Relaxed structures from a DFT study of interstitial H in amorphous In-Zn oxide (In:Zn = 5:1)

They can include metastable forms and reference structures, such as a clean host or a free molecule. Learned potentials proposed many of the starting structures, and made any amorphous part.

A periodic cell (HIn60O102Zn12, charge -1), relaxed in r2SCAN:
175
Lattice="13.2524 0 0 0 13.2524 0 0 0 13.2524" pbc="T T T"
O 1.89 6.746 0.009
O 12.022 5.508 0.141
In 6.811 9.659 0.055
O 4.703 9.802 0.224
In 7.214 6.461 0.326
O 6.303 4.652 0.519
In 10.266 6.62 0.451
Zn 4.213 11.584 0.469
O 11.481 2.764 0.725
In 10.099 11.45 0.686
O 6.013 12.603 0.75
O 2.151 4.027 0.935
O 8.761 13.093 0.923
O 8.659 2.787 1.077
O 1.504 9.308 1.345
O 6.67 8.111 1.425
O 3.069 12.868 1.376
O 8.412 10.404 1.498
In 4.775 0.975 1.615
O 11.674 10.238 1.595
In 10.056 1.42 1.773
In 1.61 2.236 1.796
In 12.964 11.992 1.799
In 12.378 4.529 1.946
In 2.264 5.877 1.862
O 8.586 5.9 1.872
In 12.931 8.245 1.857
O 11.052 12.822 2.141
O 10.938 7.65 2.154
In 7.335 3.991 2.264
O 3.458 7.603 2.315
In 7.296 12.006 2.447
O 0.593 0.568 2.558
O 5.965 2.366 2.63
O 0.319 6.245 2.642
Zn 10.202 9.487 2.75
O 3.268 1.824 3.002
Zn 7.325 8.696 3.049
O 0.352 3.318 3.141
O 10.736 4.699 3.131
In 2.266 9.393 3.323
O 0.906 11.319 3.35
In 2.484 12.834 3.392
O 5.55 12.949 3.44
In 9.85 6.561 3.607
O 8.404 0.067 3.677
O 3.039 5.043 3.713
O 10.911 1.708 3.799
O 5.953 4.919 3.79
O 3.501 11.004 3.823
In 4.426 3.401 3.911
O 0.144 8.853 3.97
O 6.859 10.476 3.982
O 8.097 2.967 4.122
In 4.376 6.931 4.1
O 9.033 8.503 4.054
In 13.038 1.441 4.295
O 10.751 10.686 4.291
In 10.322 12.828 4.33
In 6.751 1.147 4.4
O 6.36 7.633 4.438
Zn 1.179 4.487 4.476
In 10.157 3.484 4.694
H 7.684 3.51 4.809
In 12.835 10.807 4.885
In 5.205 11.37 4.945
O 2.849 8.24 5.046
O 8.896 5.436 5.138
O 1.824 0.621 5.161
O 11.194 7.32 5.26
O 12.288 12.943 5.278
O 5.301 2.155 5.448
In 0.053 7.398 5.433
In 6.868 5.827 5.513
Zn 7.091 9.111 5.545
O 0.333 2.88 5.737
In 10.348 9.199 5.84
O 1.094 5.719 5.949
O 11.371 4.548 6.056
O 3.377 3.822 6.241
O 4.825 6.281 6.173
O 1.235 10.546 6.221
O 6.388 12.777 6.247
O 9.683 12.982 6.368
O 5.332 9.542 6.457
O 3.806 11.742 6.606
In 2.085 2.291 6.656
In 3.132 9.57 6.734
O 8.528 9.848 6.726
In 1.833 12.48 6.697
In 10.059 5.96 6.829
O 11.727 10.585 6.832
In 2.911 5.948 6.924
In 8.102 11.92 7.038
O 6.91 4.299 7.108
O 7.589 7.086 7.149
In 9.237 2.56 7.246
In 5.161 3.286 7.195
In 12.374 3.43 7.429
O 0.192 8.149 7.437
In 11.522 12.857 7.387
In 4.843 0.015 7.702
In 5.54 7.785 7.687
O 10.527 7.761 7.794
O 2.775 0.758 7.879
O 11.246 1.758 7.975
O 3.366 7.811 7.97
O 0.255 12.654 8.089
In 0.099 10.196 8.153
O 9.478 4.571 8.408
O 0.879 2.793 8.461
In 8.648 8.462 8.49
O 5.439 1.817 8.602
O 2.931 5.015 8.782
O 12.379 5.052 8.814
O 2.144 10.12 8.757
O 8.664 1.524 8.884
In 12.386 7.184 8.902
In 7.397 5.281 8.953
O 7.734 11.821 9.026
O 6.717 8.934 9.146
O 5.627 6.365 9.274
O 10.928 12.457 9.411
In 1.146 0.953 9.51
In 1.091 4.655 9.558
O 4.716 12.444 9.627
Zn 7.084 2.057 9.704
O 8.708 6.687 9.839
In 2.54 8.284 9.925
In 6.153 10.839 9.921
In 10.419 1.328 10.044
O 0.956 6.848 10.121
O 12.608 9.984 10.129
Zn 4.117 5.604 10.228
O 9.494 9.458 10.165
O 4.477 9.711 10.255
In 10.198 5.203 10.396
O 7.082 3.858 10.468
In 2.965 11.169 10.482
In 9.283 11.544 10.454
O 2.662 1.867 10.64
Zn 5.532 7.981 10.619
O 1.289 12.461 10.655
O 12.484 1.05 10.791
O 11.506 6.895 10.793
In 12.492 12.039 10.938
In 4.381 0.822 11.072
O 10.68 3.24 11.195
O 3.82 7.282 11.287
Zn 8.58 7.958 11.254
O 9.214 0.194 11.392
O 6.394 1.34 11.422
O 0.678 4.202 11.544
O 4.164 4.27 11.502
In 11.227 9.032 11.483
O 2.135 9.539 11.687
O 7.308 11.111 11.771
O 6.833 7.886 12.041
O 10.823 11.14 12.019
In 0.178 6.458 12.116
O 3.548 12.432 12.079
In 12.598 2.631 12.194
In 5.898 3.416 12.177
In 2.595 3.233 12.298
O 9.174 5.393 12.37
In 7.485 13.199 12.539
Zn 1.784 13.11 12.705
O 9.661 8.369 12.784
O 12.725 8.381 12.877
Zn 0.685 9.954 12.86
O 4.369 2.018 13.039
Zn 9.729 3.614 12.978
O 0.243 11.861 13.041
O 1.127 1.692 13.053
In 3.212 8.359 13.205

A periodic cell (HIn60O102Zn12, charge -1), relaxed in HSE06:
175
Lattice="13.2524 0 0 0 13.2524 0 0 0 13.2524" pbc="T T T"
O 1.889 6.758 0.011
In 6.806 9.653 0.047
O 12.025 5.526 0.158
O 4.698 9.774 0.239
In 7.214 6.467 0.339
In 10.269 6.632 0.44
O 6.352 4.641 0.49
Zn 4.221 11.565 0.487
O 11.522 2.771 0.724
In 10.101 11.464 0.688
O 6.029 12.585 0.759
O 2.215 4.024 0.941
O 8.791 13.116 0.915
O 8.722 2.788 1.06
O 6.713 8.123 1.413
O 1.471 9.312 1.363
O 3.088 12.856 1.405
O 8.403 10.432 1.476
In 4.78 0.946 1.613
O 11.657 10.258 1.596
In 10.107 1.431 1.76
In 1.624 2.255 1.808
O 8.625 5.901 1.832
In 12.958 11.999 1.813
In 2.278 5.878 1.853
In 12.93 8.235 1.87
In 12.37 4.545 1.964
O 11.065 12.836 2.145
In 7.391 3.967 2.215
O 10.947 7.646 2.153
O 3.421 7.612 2.329
In 7.296 11.979 2.467
O 0.609 0.584 2.572
O 6.002 2.339 2.557
O 0.336 6.24 2.612
Zn 10.213 9.488 2.76
O 3.294 1.844 2.982
O 0.366 3.337 3.137
Zn 7.297 8.706 3.069
O 10.746 4.706 3.162
In 2.235 9.441 3.325
O 0.888 11.338 3.365
In 2.478 12.847 3.4
O 5.571 12.936 3.444
In 9.859 6.564 3.612
O 8.405 0.02 3.7
O 3.099 5.045 3.7
O 10.925 1.716 3.797
In 4.493 3.419 3.813
O 6.087 4.829 3.78
O 3.489 11.032 3.839
O 9.036 8.493 4.046
O 0.133 8.861 3.981
O 6.848 10.461 3.999
O 8.136 2.947 4.069
In 4.295 7.018 4.14
In 6.772 1.154 4.335
In 13.048 1.451 4.301
O 10.759 10.695 4.303
In 10.329 12.838 4.341
O 6.293 7.617 4.38
Zn 1.219 4.502 4.466
H 7.65 3.533 4.661
In 10.148 3.478 4.71
In 12.828 10.816 4.903
O 2.813 8.317 5.041
In 5.205 11.351 4.961
O 1.838 0.622 5.169
O 8.896 5.47 5.157
O 11.21 7.34 5.267
O 12.287 12.957 5.282
O 5.353 2.204 5.354
In 6.849 5.859 5.483
In 0.06 7.429 5.461
Zn 7.087 9.032 5.598
O 0.363 2.876 5.745
In 10.341 9.203 5.836
O 1.148 5.768 5.908
O 11.386 4.529 6.062
O 4.782 6.303 6.141
O 1.221 10.558 6.243
O 3.397 3.802 6.34
O 6.36 12.739 6.273
O 5.296 9.533 6.444
O 9.691 12.967 6.38
O 3.785 11.732 6.627
In 2.094 2.288 6.684
O 8.56 9.883 6.731
In 1.826 12.485 6.697
In 10.086 5.929 6.827
In 3.117 9.58 6.752
O 11.733 10.58 6.833
In 2.925 5.906 6.963
O 7.498 7.298 6.988
In 8.095 11.924 7.033
In 5.234 3.246 7.123
O 6.864 4.42 7.133
In 9.269 2.532 7.243
In 12.387 3.409 7.426
In 11.524 12.854 7.394
O 0.16 8.154 7.461
In 5.504 7.788 7.696
In 4.83 13.225 7.731
O 10.491 7.726 7.792
O 2.77 0.748 7.886
O 11.267 1.748 7.986
O 3.347 7.812 7.971
O 0.255 12.662 8.085
In 0.089 10.198 8.163
O 9.467 4.585 8.421
O 5.5 1.782 8.509
O 0.878 2.785 8.484
In 8.618 8.467 8.464
O 2.867 5.073 8.84
O 12.393 5.056 8.778
O 2.124 10.098 8.779
O 8.694 1.558 8.905
In 12.361 7.177 8.903
In 7.365 5.231 9.016
O 7.727 11.809 9.021
O 6.699 8.939 9.149
O 5.622 6.364 9.273
O 10.933 12.461 9.415
In 1.156 0.94 9.517
In 1.049 4.657 9.582
Zn 7.074 1.996 9.712
O 4.71 12.442 9.659
O 8.655 6.687 9.798
In 2.512 8.267 9.925
In 6.152 10.838 9.932
In 10.428 1.324 10.056
O 9.481 9.456 10.143
O 12.585 10 10.13
Zn 4.111 5.605 10.25
O 0.914 6.862 10.151
O 4.475 9.727 10.271
In 10.178 5.212 10.384
In 9.285 11.538 10.433
O 7.053 3.805 10.484
In 2.947 11.147 10.497
Zn 5.523 7.988 10.622
O 2.671 1.82 10.671
O 1.275 12.447 10.654
O 12.485 1.039 10.812
O 11.475 6.894 10.771
In 12.48 12.037 10.942
In 4.372 0.773 11.138
O 10.708 3.242 11.179
Zn 8.564 7.954 11.229
O 3.803 7.294 11.28
O 9.198 0.174 11.368
O 6.38 1.299 11.439
O 4.161 4.255 11.513
In 11.211 9.037 11.473
O 0.683 4.187 11.558
O 2.116 9.527 11.693
O 7.293 11.1 11.775
O 6.829 7.873 12.047
O 10.811 11.141 12.018
In 0.169 6.478 12.136
O 3.515 12.394 12.104
In 12.611 2.624 12.194
In 5.879 3.392 12.183
In 2.599 3.218 12.3
O 9.203 5.399 12.337
In 7.501 13.174 12.549
Zn 1.76 13.109 12.706
O 9.661 8.352 12.753
O 12.7 8.383 12.877
Zn 0.666 9.951 12.873
O 4.373 1.996 13.044
Zn 9.763 3.626 12.952
O 1.136 1.703 13.074
O 0.229 11.864 13.061
In 3.197 8.364 13.19

A periodic cell (HIn60O102Zn12, charge -1), relaxed in r2SCAN:
175
Lattice="13.2524 0 0 0 13.2524 0 0 0 13.2524" pbc="T T T"
O 12.213 5.453 0.038
O 2.02 6.774 0.001
In 6.842 9.651 0.03
O 4.734 9.852 0.222
In 7.458 6.431 0.302
Zn 4.266 11.68 0.35
O 6.422 4.642 0.482
In 10.13 11.455 0.594
O 11.365 2.849 0.712
O 6.068 12.64 0.73
O 8.874 13.214 0.758
O 1.762 4.115 0.908
Zn 9.78 4.326 1.107
O 1.509 9.285 1.297
O 3.106 12.905 1.341
O 6.848 8.078 1.366
O 8.451 10.474 1.425
O 11.719 10.201 1.511
In 4.823 1.012 1.648
In 10.157 1.355 1.689
In 13.012 11.969 1.742
In 1.633 2.2 1.76
In 12.677 4.575 1.853
In 2.358 5.904 1.857
In 12.947 8.277 1.89
O 10.934 7.619 1.991
O 8.405 5.714 2.11
O 11.089 12.743 2.077
O 8.849 2.945 2.197
In 7.027 4.079 2.397
O 3.518 7.608 2.396
In 7.269 11.967 2.435
O 0.61 0.54 2.538
O 0.415 6.322 2.631
Zn 10.204 9.489 2.654
O 6.006 2.325 2.863
O 10.869 4.732 2.887
O 3.267 1.83 2.997
Zn 7.347 8.556 3.063
O 0.383 3.269 3.153
In 2.281 9.349 3.283
O 0.924 11.283 3.308
In 2.49 12.811 3.353
O 5.563 12.939 3.422
In 9.892 6.529 3.487
O 8.415 13.226 3.6
O 10.952 1.627 3.743
O 3.041 4.974 3.695
O 3.497 10.961 3.744
O 5.795 4.843 3.942
O 6.833 10.339 3.875
O 9.127 8.442 3.985
O 0.116 8.851 3.971
In 4.352 3.265 4.165
In 9.817 3.366 4.184
In 4.374 6.871 4.171
O 10.768 10.619 4.232
In 13.026 1.426 4.265
In 10.318 12.778 4.271
Zn 1.221 4.458 4.452
O 6.409 7.496 4.452
In 6.823 1.058 4.578
In 12.833 10.809 4.847
In 5.203 11.279 4.829
O 8.884 5.373 4.999
O 1.819 0.6 5.143
O 2.739 8.194 5.059
O 11.294 7.094 5.221
O 12.292 12.909 5.236
O 8.309 2.401 5.306
In 0.196 7.429 5.461
Zn 7.034 9.027 5.508
O 5.146 1.884 5.612
In 6.871 5.643 5.579
O 0.335 2.886 5.701
In 10.396 9.067 5.761
O 1.134 5.679 5.923
O 10.728 3.839 6.072
O 6.463 12.518 6.059
O 4.815 6.263 6.198
O 1.226 10.547 6.195
O 3.45 3.751 6.306
O 9.689 12.832 6.295
O 5.289 9.461 6.395
O 3.799 11.692 6.521
In 2.079 2.255 6.634
O 8.527 9.667 6.632
In 10.154 5.796 6.689
In 3.107 9.547 6.704
In 1.854 12.475 6.703
O 11.714 10.506 6.776
In 8.142 11.734 6.93
In 2.931 5.854 6.956
In 9.038 2.79 7.21
O 6.842 4.134 7.191
O 7.493 6.929 7.208
In 12.293 3.272 7.312
In 11.505 12.828 7.322
In 5.148 2.979 7.446
O 0.136 8.126 7.477
In 4.92 13.157 7.524
O 10.468 7.647 7.673
In 5.485 7.751 7.69
H 6.146 1.147 7.85
O 2.862 0.766 7.868
O 11.106 1.674 7.853
O 3.316 7.787 7.948
O 0.254 12.676 8.044
In 0.096 10.184 8.099
O 9.362 4.637 8.339
O 12.452 5.096 8.337
O 0.81 2.728 8.393
In 8.624 8.341 8.417
O 2.162 10.153 8.713
O 8.572 1.681 8.836
O 2.863 4.97 8.812
In 7.308 5.322 8.905
In 12.239 7.109 8.888
O 7.74 11.767 8.912
O 6.711 8.898 9.107
O 5.534 6.335 9.299
O 10.945 12.46 9.342
In 0.965 4.627 9.415
In 1.123 0.97 9.505
O 5.228 2.614 9.488
O 4.756 12.483 9.527
In 10.392 1.355 9.913
Zn 7.143 2.252 9.86
O 8.629 6.675 9.938
In 2.462 8.317 9.858
In 6.167 10.845 9.864
O 0.881 6.846 10.05
O 9.516 9.482 9.984
O 12.682 10.063 10.09
Zn 4.012 5.579 10.249
O 4.5 9.753 10.27
In 9.286 11.566 10.339
In 3.009 11.227 10.444
Zn 5.513 7.969 10.612
O 1.314 12.478 10.615
O 2.579 1.894 10.685
O 7.493 4.087 10.694
In 9.673 4.96 10.663
In 4.43 0.988 10.84
O 12.468 1.062 10.769
O 11.383 6.886 10.805
O 10.807 3.255 10.872
In 12.504 12.112 10.905
O 9.135 0.211 11.206
O 3.752 7.342 11.202
Zn 8.528 8.141 11.174
In 11.254 9.114 11.269
O 0.67 4.207 11.421
O 6.421 1.454 11.549
O 2.109 9.586 11.639
O 4.079 4.485 11.745
O 7.328 11.097 11.716
O 10.832 11.19 11.918
O 6.832 7.877 12.024
O 3.622 12.579 11.978
In 12.458 2.735 12.137
In 5.829 3.5 12.133
In 0.374 6.402 12.057
In 2.523 3.26 12.308
In 7.494 13.187 12.466
O 9.68 8.589 12.649
Zn 1.815 13.194 12.602
O 9.313 5.488 12.78
O 12.682 8.293 12.815
Zn 0.646 9.936 12.827
O 1.033 1.725 13.037
O 0.282 11.865 12.987
O 4.321 2.151 13.145
In 3.25 8.434 13.097
In 10.782 6.966 13.239

A periodic cell (HIn60O102Zn12, charge -1), relaxed in HSE06:
175
Lattice="13.2524 0 0 0 13.2524 0 0 0 13.2524" pbc="T T T"
O 12.237 5.474 0.039
In 6.841 9.649 0.012
O 4.738 9.851 0.212
In 7.467 6.437 0.316
Zn 4.287 11.698 0.336
O 6.457 4.638 0.474
In 10.111 11.483 0.6
O 8.922 0.025 0.699
O 11.37 2.862 0.706
O 6.078 12.674 0.742
O 1.796 4.118 0.911
Zn 9.788 4.34 1.13
O 1.519 9.282 1.332
O 6.875 8.088 1.354
O 8.389 10.54 1.363
O 3.122 12.91 1.351
O 11.694 10.227 1.503
In 4.815 1.017 1.667
In 10.171 1.377 1.693
In 12.989 11.984 1.749
In 1.636 2.22 1.772
In 2.375 5.908 1.847
In 12.677 4.594 1.856
In 12.977 8.261 1.899
O 10.974 7.598 1.992
O 8.412 5.714 2.11
O 11.079 12.76 2.089
O 8.864 2.956 2.225
In 7.038 4.077 2.395
O 3.528 7.593 2.395
In 7.244 11.965 2.447
O 0.606 0.557 2.542
O 0.438 6.313 2.613
Zn 10.274 9.473 2.67
O 6.019 2.327 2.847
O 10.877 4.744 2.901
O 3.261 1.841 3.005
O 0.379 3.284 3.148
Zn 7.338 8.56 3.065
In 2.294 9.364 3.293
O 0.893 11.294 3.308
In 2.458 12.82 3.34
O 5.577 12.949 3.428
In 9.889 6.537 3.483
O 8.416 13.203 3.598
O 10.957 1.636 3.748
O 3.062 4.977 3.685
O 3.477 11 3.742
O 5.819 4.837 3.932
O 9.139 8.455 3.949
O 6.794 10.338 3.872
O 0.135 8.838 3.995
In 4.365 3.279 4.141
In 9.834 3.375 4.197
In 4.37 6.901 4.175
O 10.789 10.621 4.25
In 13.025 1.433 4.268
In 10.321 12.781 4.274
Zn 1.241 4.481 4.436
O 6.404 7.503 4.459
In 6.84 1.068 4.564
In 5.183 11.303 4.817
In 12.842 10.811 4.865
O 8.876 5.384 4.994
O 2.826 8.265 5.039
O 1.808 0.593 5.145
O 11.259 7.123 5.233
O 12.283 12.916 5.237
O 8.346 2.381 5.318
In 0.128 7.433 5.496
Zn 7.005 9.047 5.514
O 5.178 1.92 5.564
In 6.859 5.651 5.569
O 0.333 2.885 5.705
In 10.384 9.084 5.762
O 1.161 5.733 5.889
O 6.462 12.498 6.048
O 10.74 3.866 6.08
O 4.8 6.27 6.185
O 1.225 10.548 6.22
O 3.434 3.731 6.309
O 9.699 12.788 6.297
O 5.299 9.469 6.446
O 3.791 11.687 6.518
In 2.067 2.246 6.636
O 8.53 9.659 6.63
In 10.099 5.794 6.696
In 3.119 9.552 6.719
In 1.849 12.475 6.698
O 11.729 10.492 6.779
In 8.132 11.726 6.923
In 2.936 5.843 6.957
In 9.074 2.762 7.211
O 6.793 4.163 7.172
O 7.491 6.925 7.212
In 12.298 3.277 7.314
In 11.506 12.827 7.324
In 5.151 2.959 7.397
O 0.098 8.119 7.498
In 4.915 13.129 7.528
O 10.448 7.611 7.689
In 5.481 7.743 7.692
H 6.151 1.107 7.775
O 11.099 1.684 7.847
O 2.859 0.757 7.851
O 3.315 7.783 7.942
O 0.252 12.699 8.031
In 0.095 10.171 8.113
O 9.322 4.603 8.319
O 0.809 2.718 8.398
O 12.478 5.082 8.355
In 8.624 8.335 8.425
O 2.153 10.128 8.73
O 8.566 1.694 8.838
O 2.846 4.981 8.807
In 7.299 5.322 8.872
In 12.23 7.083 8.905
O 7.738 11.72 8.896
O 6.717 8.875 9.116
O 5.542 6.331 9.29
O 10.935 12.474 9.342
O 5.207 2.525 9.41
In 0.972 4.615 9.434
In 1.117 0.962 9.504
O 4.753 12.454 9.512
In 10.373 1.334 9.911
Zn 7.109 2.222 9.854
In 2.481 8.3 9.859
In 6.167 10.823 9.862
O 8.654 6.614 9.95
O 9.516 9.474 9.989
O 0.908 6.833 10.06
O 12.668 10.114 10.092
Zn 4.02 5.573 10.239
O 4.498 9.749 10.263
In 9.28 11.554 10.326
In 2.998 11.207 10.454
Zn 5.537 7.955 10.616
O 1.306 12.473 10.609
O 2.569 1.856 10.709
O 7.441 4.064 10.68
In 9.521 4.829 10.716
In 4.418 0.961 10.774
O 12.459 1.064 10.776
O 11.463 7.01 10.829
O 10.76 3.217 10.898
In 12.498 12.125 10.914
O 9.076 0.193 11.156
O 3.772 7.338 11.202
Zn 8.575 8.093 11.176
In 11.271 9.148 11.286
O 0.661 4.19 11.425
O 6.372 1.443 11.557
O 2.115 9.573 11.645
O 4.081 4.421 11.691
O 7.295 11.105 11.707
O 10.819 11.216 11.925
O 6.866 7.869 12.025
O 3.621 12.578 11.96
In 12.454 2.733 12.135
In 0.382 6.441 12.059
In 5.798 3.459 12.192
In 2.519 3.244 12.316
In 7.486 13.185 12.466
O 9.707 8.582 12.65
Zn 1.818 13.209 12.595
O 9.322 5.496 12.789
O 12.707 8.314 12.863
Zn 0.671 9.948 12.859
O 0.285 11.874 13.007
O 1.031 1.738 13.056
In 3.264 8.435 13.082
O 4.308 2.189 13.215
O 2.038 6.786 13.248
In 10.811 6.975 13.225

A periodic cell (HIn60O102Zn12, charge -1), relaxed in r2SCAN:
175
Lattice="13.2524 0 0 0 13.2524 0 0 0 13.2524" pbc="T T T"
O 1.904 6.763 0
O 7.829 2.607 0.103
O 12.062 5.449 0.103
In 6.817 9.781 0.051
O 4.706 9.85 0.241
In 7.225 6.568 0.305
In 10.286 6.555 0.447
O 6.124 4.888 0.529
Zn 4.24 11.643 0.467
O 11.119 2.746 0.646
In 10.162 11.553 0.711
O 6.106 12.67 0.718
O 2.208 4.027 0.926
O 8.845 13.221 0.992
O 1.534 9.338 1.326
O 6.776 8.235 1.415
O 3.094 12.909 1.397
O 8.523 10.479 1.526
In 4.809 0.979 1.631
O 11.722 10.255 1.595
In 1.651 2.235 1.79
In 2.334 5.892 1.831
O 8.599 5.889 1.842
In 12.954 8.283 1.833
In 13.017 12 1.819
In 10.008 1.469 1.951
In 12.461 4.625 1.958
In 7.244 4.072 2.107
O 10.965 7.647 2.112
O 11.115 12.845 2.198
O 3.521 7.621 2.273
In 7.339 12.028 2.449
O 0.626 0.578 2.591
O 5.941 2.463 2.573
O 0.393 6.302 2.618
Zn 10.206 9.504 2.691
O 3.279 1.829 3.041
O 8.587 2.729 3.061
O 0.372 3.331 3.098
Zn 7.361 8.725 3.08
O 10.884 4.79 3.19
In 2.329 9.443 3.282
O 0.964 11.316 3.368
In 2.503 12.874 3.409
O 5.704 13.075 3.443
In 9.856 6.575 3.565
O 5.955 4.949 3.745
O 3.063 5.062 3.696
O 3.583 11.072 3.764
O 8.497 13.211 3.754
O 10.998 1.675 3.936
In 4.445 3.422 3.903
O 9.091 8.499 4.042
O 0.159 8.846 3.958
O 6.874 10.491 3.99
In 4.416 6.953 4.075
In 7.016 1.39 4.192
In 13.072 1.439 4.337
O 10.804 10.624 4.302
In 10.412 12.748 4.343
Zn 1.244 4.479 4.445
O 6.413 7.615 4.443
In 9.955 3.482 4.485
In 12.88 10.758 4.887
In 5.251 11.487 4.914
O 8.85 5.373 5.017
O 2.9 8.295 4.982
O 1.815 0.639 5.199
O 5.515 2.221 5.323
O 11.22 7.197 5.278
O 12.336 12.873 5.318
In 0.105 7.393 5.409
In 6.854 5.748 5.503
Zn 7.059 9.114 5.536
O 0.373 2.948 5.717
In 10.387 9.116 5.818
O 1.145 5.718 5.918
O 4.833 6.304 6.147
O 3.448 3.762 6.213
O 10.895 4.145 6.222
O 1.248 10.521 6.234
O 6.37 12.675 6.336
O 9.662 12.874 6.437
O 5.353 9.541 6.467
O 3.786 11.729 6.571
In 2.102 2.295 6.687
In 3.163 9.571 6.709
O 8.558 9.75 6.7
In 1.825 12.466 6.711
In 9.211 1.811 6.769
In 9.954 5.904 6.764
In 2.955 5.897 6.938
O 11.734 10.504 6.856
In 8.047 11.75 7.039
In 5.266 3.2 7.117
O 6.885 4.379 7.178
O 7.675 6.991 7.171
In 12.34 3.326 7.38
O 0.19 8.127 7.416
In 11.559 12.692 7.414
In 5.553 7.797 7.67
In 4.842 13.186 7.745
O 11.239 1.584 7.784
O 10.515 7.644 7.79
O 2.775 0.736 7.898
O 3.358 7.799 7.933
O 0.277 12.563 8.134
In 0.134 10.147 8.18
O 0.844 2.728 8.447
O 5.504 1.753 8.518
In 8.678 8.435 8.503
H 9.298 3.701 8.566
O 9.444 4.685 8.591
O 12.454 5.02 8.633
O 8.804 2.035 8.783
O 2.932 4.968 8.79
In 12.384 7.111 8.847
O 2.171 10.099 8.764
In 7.313 5.364 9.008
O 7.727 11.899 9.035
O 6.743 8.971 9.093
O 5.556 6.435 9.286
O 10.882 12.466 9.432
In 1.148 0.927 9.528
In 1.074 4.611 9.528
Zn 7.109 2.125 9.627
O 4.671 12.403 9.659
In 10.443 1.365 9.948
O 8.639 6.757 9.931
In 2.553 8.256 9.904
In 6.173 10.856 9.963
O 0.955 6.825 10.084
O 9.52 9.511 10.145
O 12.612 10.01 10.152
Zn 4.111 5.562 10.27
O 4.496 9.7 10.264
O 7.134 3.909 10.47
In 2.964 11.155 10.496
In 9.209 11.61 10.547
In 10.107 5.314 10.557
Zn 5.508 8.003 10.623
O 2.636 1.83 10.685
O 1.265 12.448 10.677
O 12.469 1.089 10.77
O 11.533 6.878 10.766
In 12.457 12.061 10.935
In 4.38 0.814 11.109
O 10.691 3.292 11.107
O 6.356 1.32 11.235
O 9.204 0.335 11.339
O 3.801 7.257 11.294
Zn 8.52 8.152 11.259
O 0.681 4.195 11.527
O 4.266 4.156 11.452
In 11.234 9.04 11.476
O 2.138 9.522 11.671
O 7.365 11.089 11.746
O 6.795 7.98 12.045
O 10.798 11.178 12.035
In 0.212 6.458 12.089
O 3.499 12.436 12.097
In 12.511 2.679 12.214
In 2.639 3.238 12.29
In 6.052 3.413 12.252
O 9.117 5.341 12.443
In 7.594 0.493 12.683
Zn 1.738 13.156 12.663
Zn 9.473 3.394 12.752
O 9.702 8.306 12.76
Zn 0.692 9.975 12.833
O 12.747 8.38 12.854
O 0.232 11.876 13.049
O 1.039 1.732 13.074
O 4.409 1.995 13.053
In 3.233 8.382 13.194
